Relaxed structures: amorphous SiO2/HfO2 with an oxide layer of 75% Bi and 25% B

Each slab has the added oxide between SiO2 below and HfO2 above. Learned potentials melted, quenched and relaxed it. DFT then relaxed only its middle, for up to 12 steps.

A slab (B2Bi6Hf24O108Si24), relaxed in r2SCAN:
164
Lattice="10.5 0 0 0 10.5 0 0 0 30" pbc="T T F"
O 7.549 8.555 5.495
O 10.416 8.448 5.632
O 9.002 6.321 5.676
O 5.518 10.246 5.839
O 6.22 2.295 6.027
Si 8.935 7.883 6.036
O 3.552 1.296 6.136
O 8.865 1.651 6.22
O 2.268 9.375 6.248
O 2.024 6.709 6.289
O 0.997 1.225 6.365
O 0.493 4.634 6.435
Si 5.123 1.172 6.517
O 8.237 4.099 6.486
Si 1.264 8.144 6.535
Si 6.49 9.203 6.574
Si 7.66 2.62 6.739
Si 9.44 5.14 6.705
Si 2.34 0.419 6.771
Si 10.136 1.412 7.19
Si 1.809 5.321 7.155
O 5.609 8.139 7.429
O 3.163 4.462 7.457
O 8.773 8.165 7.645
O 7.305 10.165 7.622
O 9.89 0.076 8.068
O 0.75 8.021 8.085
O 5.156 1.197 8.155
O 10.246 2.674 8.218
O 9.471 5.821 8.182
O 7.465 2.416 8.343
Si 8.641 9.618 8.347
O 2.434 0.303 8.38
O 1.423 5.681 8.708
Si 4.047 4.688 8.849
O 5.323 3.706 8.855
O 4.529 6.225 8.861
Si 0.167 6.698 8.881
Si 5.025 7.752 8.905
Si 6.013 2.256 9.052
O 3.753 8.69 9.322
Si 2.973 10.098 9.709
Si 10.284 2.575 9.86
O 8.38 9.436 9.909
O 1.332 2.142 10.026
O 3.286 3.9 10.121
O 6.147 8.005 10.061
O 10.211 7.182 10.306
O 3.561 0.972 10.476
O 6.149 1.864 10.597
Si 2.764 2.433 10.643
O 1.824 9.461 10.646
O 9.33 1.575 10.706
O 9.913 3.808 10.894
Si 7.27 8.82 10.905
Si 9.697 7.504 11.789
O 8.087 7.758 11.84
O 6.657 10.051 11.777
Si 6.546 1.165 12.003
Si 9.277 2.709 12.087
Si 1.477 9.215 12.191
O 2.517 2.595 12.26
O 10.395 8.873 12.32
O 7.848 1.942 12.615
O 10.249 6.281 12.661
O 1.836 0.095 12.944
O 10.488 2.014 13.001
O 2.306 8.079 12.984
Si 1.513 1.639 13.15
O 5.491 1.483 13.237
O 8.977 3.996 13.239
Si 9.847 5.225 13.814
Bi 2.859 4.028 14.547
O 2.075 1.939 14.659
O 0.679 4.785 14.655
O 8.967 6.189 14.813
Bi 6.514 2.357 14.857
Bi 1.881 7.77 15.022
O 5.872 6.557 15.114
O 3.968 8 15.305
B 4.564 6.781 15.447
Bi 3.391 0.353 15.565
O 4.715 3.135 15.743
O 1.676 9.691 15.692
O 6.726 0.396 15.772
O 3.803 5.722 15.884
Hf 7.567 6.819 15.965
O 7.454 8.722 16.527
O 2.308 3.737 16.573
B 7.255 10.054 16.695
O 7.774 5.318 17.174
Bi 9.362 1.548 17.298
Bi 0.649 4.816 17.319
O 3.035 1.105 17.419
Hf 4.099 4.302 17.54
O 7.799 0.12 17.895
O 2.362 5.714 18.234
O 0.186 0.42 18.382
O 5.194 5.791 18.443
O 5.743 3.257 18.503
O 8.458 2.912 18.635
O 0.536 3.016 18.654
Hf 7.253 4.607 18.906
O 10.461 6.597 18.944
Hf 2.126 1.543 19.046
O 5.351 10.02 19.014
O 3.29 3.362 19.199
O 7.38 6.629 19.587
O 2.113 9.973 19.645
Hf 7.2 10.218 19.901
Hf 1.785 6.538 19.958
O 8.79 8.855 20.124
Hf 5.417 6.679 20.219
O 3.579 7.616 20.182
Hf 0.018 10.052 20.24
O 8.875 0.979 20.339
Hf 4.895 2.793 20.312
Hf 9.753 2.871 20.311
O 8.801 4.701 20.395
Hf 9.213 6.812 20.426
Hf 4.009 9.735 20.373
O 3.615 1.249 20.504
O 6.261 1.332 20.825
O 0.815 1.459 20.826
O 5.891 4.715 20.785
O 1.1 4.945 20.859
O 0.709 8.129 20.853
O 6.081 8.532 20.872
O 10.091 3.076 22.446
O 10.091 6.568 22.445
O 10.094 10.068 22.445
O 4.838 3.072 22.456
O 4.84 6.569 22.455
O 4.843 10.069 22.454
O 2.118 3.064 22.647
O 2.118 6.564 22.65
O 2.121 10.065 22.644
O 7.368 10.067 22.646
O 7.365 3.068 22.651
O 7.367 6.567 22.651
Hf 1.008 1.313 22.93
Hf 6.255 1.316 22.939
Hf 1.005 4.814 22.933
Hf 6.253 4.818 22.941
Hf 1.008 8.313 22.93
Hf 6.256 8.318 22.939
Hf 3.589 3.063 24.04
Hf 8.843 3.067 24.033
Hf 3.59 6.563 24.04
Hf 8.844 6.565 24.034
Hf 3.591 10.063 24.037
Hf 8.844 10.066 24.031
O 4.886 1.317 24.411
O 10.138 1.319 24.399
O 4.884 4.818 24.414
O 10.137 4.819 24.407
O 4.886 8.316 24.41
O 10.138 8.316 24.402
O 2.444 1.312 24.461
O 7.699 1.316 24.461
O 2.443 4.812 24.462
O 7.696 4.817 24.464
O 2.444 8.315 24.461
O 7.698 8.318 24.462

A slab (B2Bi6Hf24O108Si24), relaxed in r2SCAN:
164
Lattice="10.5 0 0 0 10.5 0 0 0 29" pbc="T T F"
O 5.884 4.93 5.047
O 6.747 2.186 5.134
O 7.482 9.965 5.2
O 4.007 6.961 5.332
O 6.456 7.503 5.345
O 4.28 2.982 5.496
O 2.08 8.963 5.54
O 2.395 1.121 5.616
Si 5.82 3.424 5.703
O 1.711 3.65 5.7
O 1.597 6.34 5.669
Si 5.43 6.338 5.775
Si 7.099 0.85 6
Si 2.645 7.499 6.021
Si 7.484 8.54 6.011
Si 2.865 2.581 6.136
O 9.919 5.189 6.119
O 8.898 7.745 6.058
Si 1.023 4.974 6.311
Si 1.762 10.338 6.37
O 0.201 0.15 6.7
O 5.765 0.5 6.9
Si 9.241 6.435 6.948
O 8.332 1.097 7.02
O 6.34 3.605 7.244
O 5.428 6.012 7.39
O 7.943 5.783 7.64
O 2.886 7.628 7.626
O 7.07 8.876 7.56
O 3.097 2.569 7.736
Si 9.657 0.679 7.83
O 2.472 10.2 7.814
O 1.308 4.886 7.913
Si 6.574 5.019 8.027
O 10.321 6.966 8.07
Si 6.027 9.979 8.15
Si 3.154 8.936 8.548
O 10.076 2.051 8.625
O 4.735 9.194 8.678
O 9.447 9.989 8.906
Si 0.569 5.85 8.975
O 6.68 0.326 9.339
Si 3.187 2.594 9.345
O 6.623 4.746 9.581
O 9.977 5.029 9.822
O 3.84 1.258 10.031
O 1.71 2.764 9.972
O 3.955 3.88 10.004
O 1.53 6.55 10.021
O 2.53 8.842 10.05
Si 0.27 2.106 10.106
Si 9.734 9.983 10.508
O 0.375 0.62 10.739
Si 6.989 0.798 10.842
O 7.15 2.433 10.846
Si 1.476 7.928 10.878
O 10.471 8.602 10.938
Si 6.928 4.032 10.981
O 10.01 2.929 11.265
Si 9.802 4.53 11.349
O 8.357 10.481 11.254
Si 4.151 1.025 11.649
Si 4.097 4.056 11.635
O 8.223 4.733 11.671
O 5.69 0.485 11.764
O 5.658 4.469 11.912
O 4.011 2.56 12.276
O 2.987 5.005 12.29
O 0.322 5.219 12.379
O 1.864 7.417 12.361
O 3.097 0.212 12.536
Si 1.744 5.878 12.944
Bi 1.71 1.609 13.511
Bi 7.192 5.075 14.284
O 8.381 3.314 14.406
O 1.729 5.856 14.531
O 6.425 7.362 14.517
O 8.116 9.186 14.712
O 0.332 0.619 14.779
O 2.752 2.419 15.083
O 5.125 4.766 15.083
B 7.257 8.254 15.184
Bi 4.741 2.683 15.738
Bi 9.809 2.792 15.763
O 10.471 8.085 15.76
Hf 9.65 9.833 15.847
Bi 1.84 7.317 16.141
O 8.601 1.175 16.284
Hf 5.485 6.6 16.345
O 4.438 8.41 16.316
O 7.284 5.276 16.376
O 7.144 8.047 16.548
O 3.752 0.215 16.832
B 4.096 9.423 17.15
O 3.722 5.905 17.234
O 3.799 3.014 17.616
O 1.073 10.33 17.75
O 1.093 6.094 17.798
O 6.498 2.879 17.924
O 9.061 3.23 17.857
O 9.082 9.719 17.856
O 1.276 2.93 18.005
O 6.6 10.18 18.117
Hf 2.464 1.21 18.174
Hf 7.853 1.278 18.19
O 8.835 6.551 18.204
Hf 2.504 4.613 18.251
O 6.154 6.503 18.313
Hf 7.766 4.816 18.363
Hf 7.729 8.248 18.495
O 4.007 9.127 18.536
O 4.011 1.296 19.542
Hf 5.23 3.032 19.516
Hf 10.412 6.548 19.544
Hf 0.05 9.907 19.477
O 9.32 1.245 19.555
Hf 10.398 3.031 19.564
Bi 4.494 6.812 19.624
Hf 5.315 10.219 19.63
O 3.949 4.64 19.669
O 9.31 4.736 19.822
O 9.232 8.304 19.904
O 1.348 1.186 19.991
O 6.573 1.36 20.044
O 6.616 4.513 20.012
O 1.326 4.736 19.984
O 1.253 8.212 19.969
O 6.364 8.394 20.053
O 0.127 2.994 21.686
O 5.378 2.994 21.679
O 0.129 6.493 21.675
O 5.38 6.494 21.673
O 0.131 10.007 21.675
O 5.382 10.004 21.677
O 2.652 2.993 21.88
O 7.903 2.997 21.883
O 2.651 6.491 21.864
O 7.903 6.498 21.87
O 2.655 9.997 21.866
O 7.905 10 21.874
Hf 1.536 1.244 22.165
Hf 6.787 1.248 22.167
Hf 1.535 4.741 22.165
Hf 6.787 4.747 22.162
Hf 1.54 8.245 22.152
Hf 6.79 8.249 22.161
Hf 4.123 2.992 23.262
Hf 9.371 2.996 23.269
Hf 4.12 6.491 23.252
Hf 9.371 6.497 23.258
Hf 4.121 9.994 23.257
Hf 9.375 9.998 23.26
O 0.163 1.244 23.639
O 5.411 1.246 23.637
O 0.162 4.749 23.636
O 5.411 4.745 23.629
O 0.163 8.249 23.62
O 5.411 8.245 23.624
O 2.972 1.24 23.691
O 8.224 1.247 23.696
O 2.973 4.747 23.688
O 8.222 4.752 23.69
O 2.973 8.242 23.678
O 8.224 8.247 23.689

A slab (B2Bi6Hf24O108Si24), relaxed in r2SCAN:
164
Lattice="10.5 0 0 0 10.5 0 0 0 30" pbc="T T F"
O 0.84 8.941 5.463
O 9.098 7.178 5.705
O 3.725 9.862 5.726
O 5.346 7.885 5.782
O 6.382 10.398 5.916
O 1.665 0.791 6.029
O 8.989 4.465 5.967
O 8.192 1.866 6.122
O 2.261 3.598 6.194
O 4.191 5.452 6.158
O 6.791 5.821 6.182
Si 9.937 8.491 6.242
Si 2.143 9.735 6.167
Si 5.168 9.394 6.349
O 8.937 9.77 6.331
Si 8.383 5.905 6.451
Si 7.77 0.373 6.63
Si 5.375 6.476 6.58
Si 1.586 2.216 6.792
Si 9.028 3.075 6.819
O 0.037 2.566 6.997
Si 2.922 4.879 6.986
O 1.899 6.135 7.224
O 2.336 8.826 7.528
O 10.449 7.977 7.696
Si 1.474 7.513 8.004
O 5.347 9.317 7.978
O 8.534 5.994 8.077
O 7.542 0.557 8.226
O 2.355 1.893 8.178
O 5.153 6.781 8.177
O 8.458 3.424 8.317
O 3.437 4.273 8.416
Si 5.214 8.133 9.092
Si 2.932 2.97 9.231
Si 8.52 4.809 9.187
O 1.638 7.048 9.556
Si 8.405 0.733 9.672
O 9.716 1.782 9.924
O 9.902 4.536 9.95
O 8.999 9.738 9.911
O 4.196 2.533 10.088
O 6.457 7.841 10.07
O 4.022 8.578 10.072
O 1.599 3.222 10.159
O 7.384 5.3 10.248
Si 0.014 3.11 10.481
O 7.343 1.157 10.806
Si 7.215 6.753 10.997
Si 1.31 7.161 11.139
O 8.605 7.467 11.329
O 0.405 8.465 11.291
Si 9.355 8.928 11.284
Bi 4.691 4.077 11.509
Si 3.734 8.763 11.646
O 0.862 5.809 11.898
O 2.677 7.567 11.963
O 3.206 10.255 11.995
O 10.392 3.285 12.104
O 6.379 3.194 12.162
Si 6.865 1.655 12.283
O 6.326 6.396 12.329
O 9.093 9.888 12.502
O 3.548 2.403 12.591
O 5.582 0.714 12.687
O 4.956 8.522 12.653
Si 4.004 0.853 12.891
Si 0.247 4.67 12.939
O 7.91 1.633 13.495
Si 5.858 7.47 13.498
O 3.907 4.781 13.659
O 9.482 5.272 13.712
O 7.247 8.171 13.93
O 1.403 4.276 13.999
Bi 9.643 0.704 14.064
Hf 3.042 3.113 14.442
O 3.498 0.834 14.454
Bi 2.905 6.418 14.506
O 5.015 6.977 14.776
B 7.687 8.765 15.065
O 8.837 9.516 15.154
Bi 9.097 5.665 15.748
O 4.297 3.14 15.936
O 1.557 9.697 15.859
O 1.818 2.278 15.966
O 0.328 6.722 16.14
O 8.966 1.265 16.281
O 7.099 8.66 16.281
Hf 2.882 0.612 16.425
O 2.42 5.522 16.425
O 10.121 3.994 16.524
O 7.193 3.515 17.093
B 1.377 6.431 17.088
Hf 8.395 10.104 17.236
O 4.591 0.388 17.325
Si 1.123 9.081 17.311
Hf 1.592 3.723 17.395
Hf 5.257 3.514 17.628
O 1.901 7.677 17.581
Hf 8.948 2.78 17.678
O 10.047 9.156 17.724
Bi 5.586 7.374 17.816
O 4.971 5.348 18.091
O 1.029 5.581 18.288
O 1.961 10.15 18.264
O 7.39 6.537 18.382
O 3.104 3.026 18.544
O 0.549 2.578 18.646
O 6.865 9.504 18.602
O 8.401 1.155 18.829
O 5.778 2.205 19.119
Hf 5.2 0.181 19.223
O 8.584 3.819 19.491
O 4.24 8.903 19.59
O 3.56 0.824 20.248
Hf 2.003 2.255 20.166
Hf 7.652 5.696 20.167
Hf 0.787 5.944 20.233
O 9.461 6.481 20.233
Hf 7.38 2.384 20.319
Bi 8.142 9.099 20.347
Hf 2.488 9.509 20.298
O 1.436 7.745 20.73
O 6.662 0.439 20.828
O 1.115 0.551 20.821
O 1.268 4.074 20.837
O 6.777 7.545 20.806
O 6.485 4.138 20.872
O 2.522 2.338 22.479
O 7.77 2.349 22.471
O 2.524 5.844 22.478
O 7.774 5.835 22.471
O 2.52 9.34 22.479
O 7.768 9.337 22.47
O 5.244 2.342 22.665
O 10.496 2.343 22.665
O -0.001 5.843 22.67
O 5.247 5.841 22.663
O 5.243 9.342 22.666
O 10.494 9.342 22.665
Hf 1.113 0.592 22.961
Hf 6.36 0.592 22.954
Hf 1.116 4.092 22.961
Hf 6.367 4.092 22.956
Hf 1.115 7.593 22.963
Hf 6.362 7.592 22.953
Hf 3.781 2.34 24.061
Hf 9.028 2.341 24.055
Hf 3.784 5.84 24.059
Hf 9.028 5.839 24.057
Hf 3.778 9.34 24.062
Hf 9.027 9.34 24.054
O 2.487 0.59 24.433
O 7.737 0.593 24.419
O 2.493 4.093 24.431
O 7.74 4.094 24.432
O 2.49 7.593 24.434
O 7.738 7.589 24.423
O 4.93 0.592 24.486
O 10.177 0.591 24.483
O 4.934 4.091 24.484
O 10.181 4.09 24.485
O 4.932 7.59 24.482
O 10.179 7.593 24.486

A slab (B2Bi6Hf24O108Si24), relaxed in r2SCAN:
164
Lattice="10.5 0 0 0 10.5 0 0 0 30" pbc="T T F"
O 9.739 0.756 5.5
O 1.187 9.284 5.629
O 9.006 8.667 5.827
O 8.738 3.546 5.926
O 8.251 6.157 5.911
Si 10.173 9.781 6.086
O 3.973 8.956 6.229
O 6.047 0.08 6.344
O 2.245 6.961 6.286
Si 9.345 2.083 6.41
O 5.645 2.652 6.436
O 3.972 4.904 6.435
O 6.487 8.022 6.497
Si 2.411 8.58 6.501
Si 8.047 7.609 6.624
Si 8.325 4.835 6.848
Si 5.438 9.182 6.904
O 3.032 2.526 6.954
Si 6.451 1.424 7.148
O 0.265 2.458 7.076
Si 4.377 3.445 7.067
Si 2.793 5.747 7.215
O 8.058 1.578 7.27
Si 1.647 2.975 7.709
O 1.712 4.614 7.686
O 6.914 4.845 7.695
O 10.213 9.863 7.707
O 9.506 5.06 7.96
O 2.159 9.079 8.037
O 8.411 7.379 8.233
O 3.34 6.514 8.527
O 5.422 9.258 8.547
O 4.755 3.789 8.628
O 0.404 7.352 8.63
O 5.941 1.275 8.681
Si 0.667 8.96 8.65
Si 9.608 6.411 8.859
O 1.731 2.239 9.138
Si 6.05 4.673 9.076
Si 6.037 10.397 9.532
O 5.468 5.96 9.871
O 7.096 3.824 9.979
Si 3.889 6.433 10.041
O 0.479 9.406 10.143
O 7.581 10.173 10.119
O 9.086 6.158 10.365
O 5.131 0.08 10.846
Si 2.005 2.306 10.751
O 3.771 7.873 10.821
O 3.027 5.379 10.88
O 3.598 2.477 11.117
O 1.567 0.884 11.427
Si 8.146 0.249 11.541
O 8.124 1.875 11.515
Si 7.438 3.346 11.469
O 1.14 3.428 11.496
Si 0.797 10.002 11.577
Si 8.475 6.029 11.881
O 9.667 10.268 12.06
O 5.996 3.398 12.236
O 8.437 4.399 12.178
O 1.806 8.934 12.338
Si 5.365 0.002 12.442
Si 4.48 2.782 12.441
O 7.047 6.593 12.384
Si 3.344 8.272 12.351
Bi 1.949 5.01 12.633
O 9.677 6.732 12.693
O 7.004 10.322 12.674
O 4.461 9.289 12.981
O 4.834 1.354 13.154
O 3.77 3.966 13.291
O 3.517 6.955 13.299
Bi 5.445 5.813 13.754
B 10.05 7.306 13.878
O 9.352 8.381 14.422
O 0.603 6.736 14.485
O 0.972 0.161 14.594
Bi 9.402 10.477 14.755
O 2.818 2.205 15.246
Si 1.635 1.19 15.663
O 5.986 6.297 15.834
O 0.343 2.069 16.227
O 5.402 3.6 16.252
Bi 1.016 7.583 16.397
Bi 7.776 7.896 16.645
Bi 7.196 2.416 16.753
O 9.202 9.928 16.768
O 2.387 0.421 16.89
O 2.127 5.975 16.869
Hf 3.757 2.39 17.028
O 9.541 6.819 17.044
O 5.531 1.154 17.202
B 0.54 3.114 17.175
O 9.935 3.813 17.539
O 1.826 3.358 17.612
Hf 5.649 5.331 17.608
O 7.167 3.896 18.276
O 7.303 6.456 18.28
O 4.191 3.934 18.387
O 4.258 6.459 18.48
O 7.309 9.169 18.52
O 0.617 8.883 18.61
Hf 2.472 5.295 18.749
Hf 9.185 5.307 18.727
O 4.111 9.344 18.679
O 7.942 1.355 18.789
Hf 9.421 10.378 18.788
Hf 2.139 10.418 18.91
Hf 5.72 0.031 18.972
O 3.507 1.466 18.997
O 0.478 0.977 19.084
O 0.551 5.882 19.08
Hf 4.163 7.859 20.142
O 5.777 1.561 20.244
Hf 7.4 2.894 20.184
Hf 4.142 2.958 20.25
O 2.428 6.841 20.224
O 9.141 6.86 20.186
Hf 0.557 7.67 20.231
Hf 7.407 7.876 20.215
O 8.954 4.14 20.397
O 2.553 4.126 20.525
O 5.816 6.837 20.516
O 9.214 9.428 20.544
O 5.816 4.074 20.624
O 2.276 9.391 20.635
O 5.831 9.377 20.649
O 0.521 2.934 22.275
O 4.046 2.934 22.277
O 7.534 2.932 22.28
O 0.536 8.184 22.273
O 4.056 8.186 22.27
O 7.546 8.183 22.275
O 0.537 0.212 22.466
O 4.042 0.213 22.464
O 7.54 0.213 22.473
O 0.538 5.46 22.473
O 4.044 5.461 22.474
O 7.54 5.463 22.479
Hf 5.792 4.348 22.766
Hf 9.286 4.347 22.764
Hf 2.289 4.353 22.757
Hf 2.29 9.603 22.75
Hf 5.792 9.599 22.754
Hf 9.288 9.598 22.756
Hf 0.533 1.685 23.858
Hf 4.038 1.684 23.858
Hf 7.536 1.685 23.866
Hf 0.542 6.937 23.859
Hf 4.047 6.939 23.858
Hf 7.544 6.939 23.865
O 2.281 2.984 24.225
O 5.786 2.982 24.243
O 9.28 2.982 24.241
O 2.297 8.237 24.222
O 5.797 8.235 24.233
O 9.293 8.234 24.236
O 2.287 0.544 24.276
O 5.784 0.539 24.281
O 9.289 0.539 24.283
O 2.293 5.797 24.282
O 5.791 5.793 24.29
O 9.295 5.792 24.287

A slab (B2Bi6Hf24O108Si24), relaxed in r2SCAN:
164
Lattice="10.5 0 0 0 10.5 0 0 0 29" pbc="T T F"
O 8.508 2.124 5.118
O 8 7.351 5.129
O 0.157 7.94 5.086
O 2.84 7.321 5.168
O 0.565 1.267 5.273
O 5.411 6.386 5.333
O 2.162 9.77 5.282
O 5.884 2.443 5.358
O 3.276 1.653 5.489
O 7.429 4.682 5.486
O 9.048 9.944 5.484
Si 1.643 8.293 5.665
Si 9.2 8.319 5.735
Si 9.534 1 5.751
Si 7.337 3.072 5.792
Si 6.974 6.236 5.805
Si 1.981 0.748 5.898
Si 3.934 6.487 6.027
Si 4.66 1.943 6.308
O 3.195 5.057 6.253
O 4.979 0.571 7.123
O 9.196 7.953 7.338
O 1.437 8.235 7.262
O 9.583 1.3 7.355
O 7.467 2.858 7.4
O 4.41 3.12 7.397
O 7.012 6.582 7.406
O 1.915 0.639 7.543
Si 3.121 4.091 7.54
O 4.149 7.168 7.469
O 1.792 3.168 7.673
O 7.395 0.229 7.97
Si 8.22 1.629 8.158
Si 5.835 0.018 8.376
Si 8.152 7.243 8.366
Si 1.863 1.843 8.635
O 5.357 9.027 8.75
Si 1.411 8.289 8.848
O 3.132 4.948 8.892
Si 4.305 7.812 8.93
O 8.66 6.02 9.31
O 0.897 6.862 9.434
O 7.706 8.385 9.422
O 2.924 8.522 9.385
O 3.193 1.888 9.592
O 8.477 2.139 9.643
O 0.467 9.404 9.565
O 5.762 0.977 9.675
O 0.666 1.808 9.713
O 4.628 6.631 10.05
Si 3.632 5.341 10.371
Si 8.614 5.774 10.921
O 4.184 3.942 11.029
Si 0.977 6.581 11.042
Si 7.7 8.61 11.034
Si 3.57 2.417 11.102
Si 8.368 2.699 11.144
O 8.015 4.287 11.229
Si 0.17 9.369 11.175
Si 6.041 0.768 11.252
Si 0.721 1.76 11.337
O 2.377 5.816 11.301
O 6.513 9.691 11.423
O 10.152 5.749 11.462
O 9.081 9.344 11.46
O 7.779 7.045 11.591
O 4.611 1.363 11.837
O 7.213 1.765 11.825
O 9.836 2.463 11.843
O 0.892 8.042 11.779
O 0.744 0.219 11.851
O 2.108 2.437 11.87
O 5.675 6.55 14.194
O 6.366 8.979 14.25
B 5.999 7.793 14.266
O 5.463 3.359 14.478
O 0.068 4.683 14.559
Bi 9.275 2.979 14.947
O 8.06 4.767 15.073
O 2.058 6.928 15.083
Bi 9.273 6.593 15.176
Bi 5.71 1.488 15.267
B 1.871 8.17 15.627
O 2.875 9.123 15.584
Bi 6.054 4.99 15.727
Bi 2.002 0.549 15.86
Bi 1.644 5.044 15.981
O 3.776 1.741 16.283
O 7.367 2.318 16.342
O 0.665 8.502 16.252
O 0.255 2.486 16.37
O 7.617 6.942 16.49
O 10.381 6.002 16.903
O 1.928 0.885 17.957
O 2.292 6.237 18.042
O 5.64 1.046 18.133
O 5.522 3.558 18.136
O 9.084 0.959 18.168
O 2.106 3.471 18.236
O 5.446 6.28 18.157
Hf 0.476 7.624 18.214
O 5.503 8.802 18.191
O 9.064 3.542 18.26
Hf 7.164 7.58 18.301
O 9.091 8.497 18.274
O 2.211 8.732 18.345
Hf 0.238 2.237 18.436
Hf 3.886 2.228 18.398
Hf 7.384 2.181 18.45
Hf 3.86 7.489 18.675
O 7.527 6.004 19.527
O 0.247 6.026 19.588
Hf 2.092 4.885 19.686
Hf 5.583 4.865 19.676
Hf 9.089 10.055 19.687
Hf 5.606 10.176 19.705
O 3.773 0.799 19.822
Hf 9.133 4.818 19.775
Hf 2.038 10.15 19.754
O 0.345 0.784 19.939
O 7.359 0.758 19.957
O 3.871 3.518 20.121
O 3.818 6.04 20.08
O 0.366 8.751 20.124
O 7.289 8.758 20.131
O 0.361 3.516 20.168
O 7.28 3.514 20.154
O 3.895 8.784 20.238
O 2.093 4.655 21.834
O 5.59 4.662 21.832
O 9.092 4.656 21.83
O 2.094 9.904 21.834
O 5.591 9.911 21.83
O 9.088 9.907 21.831
O 2.091 2.127 22.026
O 5.59 2.134 22.024
O 9.092 2.129 22.026
O 2.091 7.376 22.028
O 5.591 7.384 22.031
O 9.091 7.379 22.021
Hf 0.342 3.243 22.316
Hf 3.84 3.247 22.316
Hf 7.342 3.248 22.313
Hf 0.342 8.493 22.313
Hf 3.84 8.496 22.318
Hf 7.342 8.498 22.314
Hf 2.09 0.657 23.418
Hf 5.59 0.661 23.414
Hf 9.09 0.658 23.416
Hf 2.09 5.907 23.419
Hf 5.59 5.91 23.419
Hf 9.091 5.909 23.413
O 0.341 1.805 23.845
O 3.84 1.806 23.842
O 7.34 1.808 23.839
O 0.341 4.613 23.787
O 3.842 4.615 23.79
O 7.341 4.615 23.787
O 0.338 7.056 23.842
O 3.839 7.056 23.846
O 7.344 7.058 23.841
O 0.339 9.863 23.784
O 3.842 9.865 23.791
O 7.341 9.866 23.789

A slab (B2Bi6Hf24O108Si24), relaxed in r2SCAN:
164
Lattice="10.5 0 0 0 10.5 0 0 0 30" pbc="T T F"
O 2.934 7.616 5.359
O 2.021 5.082 5.513
O 2.283 10.496 5.727
O 10.009 3.853 5.878
O 4.697 5.555 5.917
Si 3.159 6.142 6.043
O 1.854 2.555 6.133
O 7.084 4.106 6.133
Si 2.674 8.983 6.241
Si 1.091 3.98 6.311
O 6.705 0.15 6.492
Si 2.622 1.268 6.711
O 4.266 1.364 6.699
Si 8.585 3.684 6.724
O 9.384 10.019 6.688
Si 6.032 5.204 6.807
O 4.204 9.258 6.818
Si 5.177 0.056 7.098
O 8.49 2.088 7.068
O 6.965 6.523 7.061
O 1.292 8.655 7.072
Si 8.154 0.487 7.219
O 9.471 7.399 7.291
Si 10.236 8.835 7.484
O 2.877 6.383 7.63
O 1.141 4.42 7.877
O 8.774 4.814 7.905
Si 8.352 6.4 7.923
O 2.164 1.002 8.271
O 5.543 4.683 8.281
Si 2.068 5.465 8.693
O 5.476 10.496 8.661
O 8.065 0.122 8.797
O 10.206 9.215 9.064
O 8.008 6.862 9.421
O 3.227 4.646 9.526
Si 4.837 4.76 9.732
O 1.142 6.306 9.705
Si 2.204 0.962 9.896
Si 9.115 10.098 9.931
Si 5.145 10.414 10.206
O 3.714 0.627 10.449
O 1.772 2.445 10.405
O 5.04 6.195 10.471
O 5.506 3.53 10.569
O 1.347 10.314 10.596
O 5.225 8.865 10.69
O 9.321 0.916 10.87
Si 8.353 7.375 10.909
O 8.521 8.983 10.941
O 6.174 0.862 10.992
Si 0.702 6.221 11.286
O 9.612 6.542 11.448
Si 5.486 7.425 11.415
Si 6.222 2.407 11.496
O 7.813 2.605 11.691
O 0.924 4.661 11.737
Si 1.615 3.202 11.824
O 7.032 7.151 11.829
B 8.71 1.571 11.915
O 1.524 7.268 12.164
Bi 2.191 9.314 12.307
O 3.083 3.432 12.502
O 0.785 2.238 12.81
O 4.612 7.494 12.779
O 5.457 2.408 12.931
O 9.011 1.264 13.229
O 0.495 9.993 13.279
Si 3.944 2.467 13.504
Si 0.094 1.011 13.644
O 3.209 1.053 13.832
Si 4.763 8.005 14.322
O 5.85 9.19 14.524
O 3.278 8.611 14.677
O 3.962 3.065 15.014
Bi 2.356 5.194 15.074
O 0.428 1.193 15.225
O 5.128 6.748 15.249
Bi 7.623 8.261 15.526
Bi 6.184 1.032 15.613
O 1.443 3.416 15.69
Hf 2.634 1.615 15.851
O 0.671 6.285 15.852
B 2.919 8.963 15.981
O 2.128 10.057 16.176
O 7.871 10.272 16.165
O 4.411 0.63 16.706
Bi 9.972 3.148 16.674
O 3.318 5.124 16.909
Bi 10.345 9.974 16.908
O 3.299 8.118 16.978
O 9.183 5.178 17.244
Si 10.233 6.42 17.171
O 9.283 7.759 17.192
O 6.249 4.804 17.258
Hf 5.069 6.343 17.272
O 6.553 8.004 17.27
O 6.464 1.945 17.566
O 2.873 2.349 17.76
O 9.892 1.276 17.905
O 0.684 3.637 18.415
O 0.794 6.569 18.465
Hf 4.542 1.492 18.7
Hf 2.668 4.265 18.68
Hf 7.876 1.188 18.818
Hf 7.476 4.758 18.836
O 1.017 9.563 18.819
O 8.621 3.101 18.926
Hf 2.448 8.144 18.881
O 8.69 9.845 18.878
O 3.649 6.269 18.979
O 6.226 6.489 19.083
Hf 7.778 8.047 19.1
O 8.637 6.287 19.405
O 4.34 3.379 19.547
O 6.147 0.533 19.689
O 4.154 8.794 19.727
Hf 10.382 3.013 20.257
Hf 10.454 6.328 20.425
O 9.712 8.165 20.384
Hf 10.216 10.108 20.444
O 3.733 0.927 20.5
O 1.579 4.617 20.465
Hf 4.928 6.945 20.489
O 0.98 1.294 20.652
O 8.851 1.271 20.709
O 6.723 4.121 20.686
O 1.972 7.619 20.722
O 6.639 8.572 20.685
O 9.429 4.628 21.027
Hf 5.072 10.072 21.354
Hf 5.02 3.361 21.579
O 4.077 5.32 21.584
O 6.468 6.439 21.947
O 5.885 1.636 22.073
O 4.466 7.967 22.16
O 0.939 9.775 22.159
O 0.574 3.131 22.284
O 0.793 6.391 22.299
O 8.95 9.751 22.282
Hf 2.15 1.139 22.421
Hf 7.789 4.819 22.538
O 8.835 6.609 22.537
Hf 7.756 0.996 22.573
O 3.198 2.958 22.573
Hf 2.093 4.752 22.598
Hf 2.381 8.176 22.607
O 8.444 2.915 22.778
O 3.377 10.1 22.845
Hf 7.452 8.119 22.944
O 6.449 9.912 22.942
O 5.88 4.332 23.318
Hf 5.006 6.196 23.397
O 3.011 6.342 23.659
Hf 10.257 9.849 23.872
Hf 10.081 2.964 23.978
Hf 10.196 6.502 23.997
O 0.969 1.181 24.084
O 1.05 8.227 24.238
O 8.965 0.999 24.266
O 0.962 4.606 24.307
O 8.986 4.79 24.319
O 6.282 7.322 24.349
O 9.023 8.259 24.422
